Relaxed structures: Fm-3m Xe(110) on P212121 GeF2(011)

3 cells of Xe(110) on 2 of GeF2(011), with [1-10] along [100]; the film is strained by +2.8% and +1.9% in the plane and −1.0% along its normal. The learned potential PET-MAD placed the film on the substrate, for up to three pairs of terminations. DFT then relaxed up to 6 Å on each side of the interface, with the rest of the substrate held and the rest of the film rigid, and the same atoms of each slab alone.

The interface (F80Ge40Xe27), relaxed in r2SCAN+rVV10:
147
Lattice="4.4102 0 0 0 18.8833 0 0 0 53.76" pbc="T T F"
F 0.352 3.98 6.733
Ge 1.313 5.535 6.697
F 0.352 13.422 6.733
Ge 1.313 14.977 6.697
F 1.909 8.499 6.904
F 1.909 17.94 6.904
F 0.213 1.136 7.229
F 0.213 10.577 7.229
Ge 3.218 2.316 7.594
F 4.376 6.393 7.62
Ge 3.218 11.757 7.594
F 4.376 15.834 7.62
Ge 1.007 8.966 8.354
Ge 1.007 18.407 8.354
F 2.07 5.08 8.505
F 2.07 14.521 8.505
F 2.417 0.841 8.767
F 2.417 10.283 8.767
F 4.08 2.845 9.186
F 4.08 12.287 9.186
F 2.612 7.481 9.481
F 2.612 16.923 9.481
Ge 3.391 5.87 9.725
Ge 3.391 15.311 9.725
Ge 1.103 2.68 10.835
Ge 1.103 12.122 10.835
F 0.314 1.006 11.112
F 0.314 10.448 11.112
F 1.893 5.616 11.274
F 1.893 15.058 11.274
F 0.178 7.766 11.625
F 0.178 17.207 11.625
F 4.232 3.471 11.898
Ge 3.283 9.053 11.936
F 4.232 12.912 11.898
Ge 3.283 18.495 11.936
Ge 1.078 6.041 12.936
Ge 1.078 15.482 12.936
F 2.027 2.182 12.974
F 2.027 11.623 12.974
F 2.383 7.328 13.247
F 2.383 16.77 13.247
F 4.098 0.055 13.592
F 4.098 9.497 13.592
F 2.517 4.692 13.722
F 2.517 14.134 13.722
Ge 3.332 3.003 14.013
Ge 3.332 12.445 14.013
Ge 1.127 9.347 15.146
Ge 1.127 18.788 15.146
F 0.312 7.657 15.437
F 0.312 17.099 15.437
F 1.893 2.853 15.567
F 1.893 12.295 15.567
F 0.178 5.021 15.912
F 0.178 14.463 15.912
F 4.232 0.726 16.185
Ge 3.283 6.309 16.223
F 4.232 10.168 16.185
Ge 3.283 15.751 16.223
Ge 1.078 3.296 17.223
Ge 1.078 12.738 17.223
F 2.027 8.879 17.261
F 2.027 18.32 17.261
F 2.383 4.584 17.534
F 2.383 14.025 17.534
F 4.098 6.752 17.879
F 4.098 16.194 17.879
F 2.517 1.948 18.01
F 2.517 11.39 18.01
Ge 3.332 0.259 18.3
Ge 3.332 9.7 18.3
Ge 1.127 6.602 19.433
Ge 1.127 16.044 19.433
F 0.312 4.913 19.724
F 0.312 14.354 19.724
F 1.893 0.109 19.854
F 1.893 9.55 19.854
F 0.178 2.277 20.2
F 0.178 11.719 20.2
Ge 3.283 3.565 20.511
F 4.232 7.424 20.472
Ge 3.283 13.006 20.511
F 4.232 16.865 20.472
Ge 1.078 0.552 21.51
F 2.027 6.135 21.548
Ge 1.078 9.994 21.51
F 2.027 15.576 21.548
F 2.371 1.827 21.82
F 2.377 11.266 21.814
F 4.082 3.992 22.17
F 4.09 13.441 22.163
F 2.516 8.599 22.308
F 2.519 18.049 22.303
Ge 3.323 6.936 22.581
Ge 3.32 16.384 22.581
Ge 1.178 3.751 23.726
Ge 1.2 13.18 23.709
F 0.417 11.562 23.935
F 0.385 2.138 23.971
F 1.878 6.742 24.211
F 1.869 16.238 24.212
F 0.262 8.793 24.637
F 0.223 18.236 24.671
F 4.253 4.551 24.9
F 4.271 13.953 24.898
Ge 3.216 0.655 25.042
Ge 3.25 10.084 25.018
F 2.131 3.252 25.79
Ge 1.052 7.29 25.811
F 2.129 12.659 25.761
Ge 1.036 16.739 25.821
F 2.481 8.44 26.14
F 2.432 17.911 26.195
F 4.062 1.156 26.516
F 4.095 10.583 26.495
F 2.589 15.071 26.607
Ge 3.496 4.088 26.722
F 2.551 5.651 26.683
Ge 3.495 13.49 26.697
Xe 1.547 1.949 29.313
Xe 1.14 8.876 29.422
Xe 1.214 15.16 29.777
Xe 3.464 5.436 31.262
Xe 3.411 11.891 31.698
Xe 3.516 18.145 31.873
Xe 1.229 2.49 33.808
Xe 1.205 8.601 33.777
Xe 1.226 14.971 33.97
Xe 3.413 5.538 36.019
Xe 3.413 11.832 36.019
Xe 3.413 18.127 36.019
Xe 1.208 2.391 38.16
Xe 1.208 8.685 38.16
Xe 1.208 14.98 38.16
Xe 3.413 5.538 40.302
Xe 3.413 11.832 40.302
Xe 3.413 18.127 40.302
Xe 1.215 2.397 42.492
Xe 1.215 8.692 42.492
Xe 1.215 14.986 42.492
Xe 3.403 5.542 44.679
Xe 3.403 11.837 44.679
Xe 3.403 18.131 44.679
Xe 1.181 2.379 46.865
Xe 1.181 8.674 46.865
Xe 1.181 14.968 46.865

The strained slab of Fm-3m Xe(110) alone (Xe27), relaxed in r2SCAN+rVV10:
27
Lattice="4.4102 0 0 0 18.8833 0 0 0 30.72" pbc="T T F"
Xe 1.144 2.38 6.66
Xe 1.142 8.682 6.669
Xe 1.137 14.966 6.65
Xe 3.337 5.525 8.865
Xe 3.347 11.837 8.859
Xe 3.35 18.112 8.853
Xe 1.151 2.378 11.037
Xe 1.154 8.686 11.032
Xe 1.135 14.978 11.041
Xe 3.357 5.533 13.223
Xe 3.357 11.827 13.223
Xe 3.357 18.122 13.223
Xe 1.152 2.386 15.365
Xe 1.152 8.68 15.365
Xe 1.152 14.975 15.365
Xe 3.357 5.533 17.507
Xe 3.357 11.827 17.507
Xe 3.357 18.122 17.507
Xe 1.159 2.393 19.697
Xe 1.159 8.687 19.697
Xe 1.159 14.981 19.697
Xe 3.347 5.537 21.884
Xe 3.347 11.832 21.884
Xe 3.347 18.126 21.884
Xe 1.125 2.374 24.07
Xe 1.125 8.669 24.07
Xe 1.125 14.963 24.07
